Relaxed structures: P63/mmc Sr(10-11) on P-4m2 InGaP2(112) [zincblende (110)]

4 cells of Sr(10-11) on 3 of InGaP2(112), with [1-10-1] along [20-1]; the film is strained by +3.8% and −4.6% in the plane and +0.4% along its normal. The learned potential PET-MAD placed the film on the substrate, for up to three pairs of terminations. DFT then relaxed up to 6 Å on each side of the interface, with the rest of the substrate held and the rest of the film rigid, and the same atoms of each slab alone.

The interface (Ga33In33P66Sr32), relaxed in r2SCAN+rVV10:
164
Lattice="5.6352 8.0219 0 -11.2703 8.0219 0 0 0 46.08" pbc="T T F"
P -1.456 1.657 6.71
P -7.092 9.679 6.71
P -1.456 9.679 6.71
P -7.317 5.893 6.865
P -1.682 5.893 6.865
P 3.953 5.893 6.865
In -0.378 3.819 7.373
Ga -6.036 7.747 7.439
Ga -0.401 7.747 7.439
Ga 5.234 7.747 7.439
In -6.013 11.841 7.373
In -0.378 11.841 7.373
P -9.868 7.706 8.929
P -4.233 7.706 8.929
P 1.402 7.706 8.929
In -8.452 9.8 8.886
In -2.817 9.8 8.886
In 2.818 9.8 8.886
Ga -2.827 5.791 8.962
Ga 2.808 5.791 8.962
Ga -2.827 13.812 8.962
P -4.222 3.874 9.107
P 1.413 3.874 9.107
P -4.222 11.896 9.107
P -7.05 5.732 10.909
P -1.415 5.732 10.909
P -7.05 13.754 10.909
Ga -0.019 3.798 11.031
In -5.652 7.838 11.035
In -0.017 7.838 11.035
Ga -5.654 11.82 11.031
Ga -0.019 11.82 11.031
In -5.652 15.859 11.035
P -1.452 1.892 11.059
P -7.087 9.914 11.059
P -1.452 9.914 11.059
P -4.226 3.742 12.925
P 1.409 3.742 12.925
P -4.226 11.764 12.925
In -2.818 5.833 13.01
In 2.818 5.833 13.01
Ga -8.453 9.844 13.01
Ga -2.818 9.844 13.01
Ga 2.818 9.844 13.01
In -2.818 13.855 13.01
P -9.862 7.925 13.095
P -4.226 7.925 13.095
P 1.409 7.925 13.095
P -1.409 1.762 14.93
P -7.044 9.784 14.93
P -1.409 9.784 14.93
In 0 3.854 15.015
Ga -5.635 7.865 15.015
Ga 0 7.865 15.015
In -5.635 11.876 15.015
In 0 11.876 15.015
Ga -5.635 15.887 15.015
P -7.044 5.945 15.1
P -1.409 5.945 15.1
P -7.044 13.967 15.1
P -9.861 7.805 16.936
P -4.226 7.805 16.936
P 1.409 7.805 16.936
Ga -2.818 5.886 17.02
Ga 2.818 5.886 17.02
In -8.453 9.896 17.02
In -2.818 9.896 17.02
In 2.818 9.896 17.02
Ga -2.818 13.907 17.02
P -4.226 3.966 17.105
P 1.409 3.966 17.105
P -4.226 11.988 17.105
P -7.044 5.826 18.941
P -1.409 5.826 18.941
P -7.044 13.848 18.941
Ga 0 3.906 19.026
In -5.635 7.917 19.026
In 0 7.917 19.026
Ga -5.635 11.928 19.026
Ga 0 11.928 19.026
In -5.635 15.939 19.026
P -1.409 1.987 19.111
P -7.044 10.009 19.111
P -1.409 10.009 19.111
P -4.226 3.846 20.946
P 1.409 3.846 20.946
P -4.226 11.868 20.946
In -2.818 5.938 21.031
In 2.818 5.938 21.031
Ga -8.453 9.949 21.031
Ga -2.818 9.949 21.031
Ga 2.818 9.949 21.031
In -2.818 13.96 21.031
P -9.862 8.029 21.116
P -4.226 8.029 21.116
P 1.409 8.029 21.116
P -1.403 1.869 22.932
Ga 5.579 7.946 22.978
Ga -5.641 7.996 23.02
P -7.059 9.91 22.95
P -1.427 9.861 22.962
In 0.001 11.925 23.01
In -5.644 11.997 23.021
In 0.008 3.97 23.057
P -6.99 6.038 23.087
Ga 0.014 7.957 23.073
P -1.43 6.041 23.176
P 4.169 6.035 23.164
P -9.891 7.915 24.834
P -4.259 7.884 24.934
Ga -8.424 6.089 24.956
In 2.891 9.807 25.039
In -8.502 10.009 25.028
P -4.187 3.967 25.094
Ga -2.851 5.979 25.128
Ga 2.68 6.087 25.079
P 1.197 7.898 25.112
In -2.745 9.894 25.129
P -4.125 12.1 25.105
P 1.306 4.09 25.247
Ga -6.032 12.141 26.439
Ga -0.428 12.071 26.446
Ga -0.358 4.039 27.038
P -7.162 6.047 26.992
P 4.114 6.047 27.014
P -6.949 10.114 27.072
In -10.832 7.901 27.153
In -5.285 8.039 27.24
P -1.395 1.838 27.261
P -2.197 5.627 27.395
P -1.498 10.25 27.365
Sr 1.217 9.024 27.846
Sr 2.609 4.02 28.616
Sr -3.512 12.245 28.582
In 0.045 6.039 28.95
Sr -8.02 8.148 29.088
Sr -2.495 8.079 29.174
Sr -5.157 5.319 29.261
Sr -1.728 3.427 29.834
Sr 4.515 7.397 29.806
Sr 0.501 6.252 32.227
Sr -0.839 10.349 32.315
Sr -5.175 9.271 32.509
Sr -9.65 10.127 32.507
Sr -8.16 6.085 32.551
Sr -6.61 13.134 33.037
Sr -3.643 5.356 33.061
Sr 3.202 9.237 33.23
Sr -0.579 3.744 35.815
Sr -10.441 7.755 35.815
Sr -1.988 7.755 35.815
Sr -3.397 11.766 35.815
Sr -6.141 6.787 36.287
Sr 2.312 6.787 36.287
Sr -7.55 10.798 36.287
Sr 0.903 10.798 36.287
Sr -1.589 1.24 39.073
Sr -2.998 5.251 39.073
Sr -4.407 9.262 39.073
Sr -5.815 13.273 39.073
Sr 1.301 4.404 39.501
Sr -8.56 8.415 39.501
Sr -0.108 8.415 39.501
Sr -1.517 12.426 39.501

The strained slab of P63/mmc Sr(10-11) alone (Sr32), relaxed in r2SCAN+rVV10:
32
Lattice="5.6352 8.0219 0 -11.2703 8.0219 0 0 0 24" pbc="T T F"
Sr -5.65 4.512 6.896
Sr 2.803 4.512 6.897
Sr -7.058 8.522 6.898
Sr 1.394 8.523 6.899
Sr -1.348 3.72 7.306
Sr -2.757 7.73 7.307
Sr -4.166 11.742 7.309
Sr -5.575 15.753 7.306
Sr -8.097 6.165 10.135
Sr 0.356 6.163 10.135
Sr -9.506 10.175 10.134
Sr -1.054 10.176 10.134
Sr -3.789 5.252 10.564
Sr -5.197 9.264 10.566
Sr 3.257 9.264 10.566
Sr -6.606 13.275 10.566
Sr -0.653 3.753 13.418
Sr -10.514 7.764 13.418
Sr -2.062 7.764 13.418
Sr -3.47 11.775 13.418
Sr -6.215 6.795 13.89
Sr 2.238 6.796 13.89
Sr -7.624 10.806 13.89
Sr 0.829 10.807 13.89
Sr -1.663 1.249 16.676
Sr -3.072 5.26 16.676
Sr -4.481 9.271 16.676
Sr -5.889 13.282 16.676
Sr 1.227 4.413 17.104
Sr -8.634 8.424 17.104
Sr -0.182 8.424 17.104
Sr -1.591 12.435 17.104
